Relaxed crystal structures

Ge3Se5 (P-3m1), relaxed in r2SCAN:
{"group": "P-3m1", "cell": {"a": 3.677, "c": 15.964}, "sites": [["Ge", "1a", 0, 0, 0], ["Se", "2d", "1/3", "2/3", 0.0923], ["Se", "2d", "2/3", "1/3", 0.3018], ["Ge", "2d", "1/3", "2/3", 0.3906], ["Se", "1b", 0, 0, 0.5]]}

Ge3Se5 (P-3m1), relaxed in PBEsol:
{"group": "P-3m1", "cell": {"a": 3.653, "c": 15.204}, "sites": [["Ge", "1a", 0, 0, 0], ["Se", "2d", "1/3", "2/3", 0.0974], ["Se", "2d", "2/3", "1/3", 0.2917], ["Ge", "2d", "1/3", "2/3", 0.3859], ["Se", "1b", 0, 0, 0.5]]}

Ge3Te5 (P-3m1), relaxed in r2SCAN:
{"group": "P-3m1", "cell": {"a": 3.949, "c": 17.456}, "sites": [["Ge", "1a", 0, 0, 0], ["Te", "2d", "1/3", "2/3", 0.0956], ["Te", "2d", "2/3", "1/3", 0.3013], ["Ge", "2d", "1/3", "2/3", 0.3916], ["Te", "1b", 0, 0, 0.5]]}

Ir5Ge3 (Pbam), relaxed in r2SCAN:
{"group": "Pbam", "cell": {"a": 5.35, "b": 11.113, "c": 3.946}, "sites": [["Ir", "2c", 0, 0.5, 0], ["Ir", "4g", 0.1738, 0.2094, 0], ["Ir", "4h", 0.3461, 0.3875, 0.5], ["Ge", "2a", 0, 0, 0], ["Ge", "4h", 0.4122, 0.1544, 0.5]]}

Ir5Ge3 (R-3m), relaxed in r2SCAN:
{"group": "R-3m", "cell": {"a": 4.084, "c": 25.68}, "sites": [["Ge", "3a", 0, 0, 0], ["Ir", "6c", 0, 0, 0.0999], ["Ge", "6c", 0, 0, 0.2088], ["Ir", "6c", 0, 0, 0.3026], ["Ir", "3b", 0, 0, 0.5]]}

Ge3Se5 (Pmmn), relaxed in r2SCAN:
{"group": "Pmmn", "origin": 2, "cell": {"a": 3.792, "b": 3.807, "c": 28.866}, "sites": [["Ge", "2a", 0.25, 0.25, 0.0413], ["Se", "2a", 0.25, 0.25, 0.9522], ["Se", "2a", 0.25, 0.25, 0.1529], ["Ge", "2b", 0.25, 0.75, 0.2046], ["Se", "2a", 0.25, 0.25, 0.7439], ["Se", "2a", 0.25, 0.25, 0.3501], ["Ge", "2b", 0.25, 0.75, 0.5983], ["Se", "2a", 0.25, 0.25, 0.5469]]}

Ni5Ge3 (R-3m), relaxed in r2SCAN:
{"group": "R-3m", "cell": {"a": 3.88, "c": 24.133}, "sites": [["Ge", "3a", 0, 0, 0], ["Ni", "6c", 0, 0, 0.0986], ["Ge", "6c", 0, 0, 0.2075], ["Ni", "6c", 0, 0, 0.3035], ["Ni", "3b", 0, 0, 0.5]]}

Pd5Ge3 (C2/c), relaxed in r2SCAN:
{"group": "C2/c", "cell": {"a": 11.864, "b": 7.346, "c": 6.883, "beta": 124.3}, "sites": [["Pd", "4c", 0.25, 0.25, 0], ["Pd", "8f", 0.0738, 0.1764, 0.1406], ["Pd", "8f", 0.1429, 0.431, 0.5588], ["Ge", "4e", 0, 0.6624, 0.25], ["Ge", "8f", 0.1802, 0.0889, 0.5668]]}
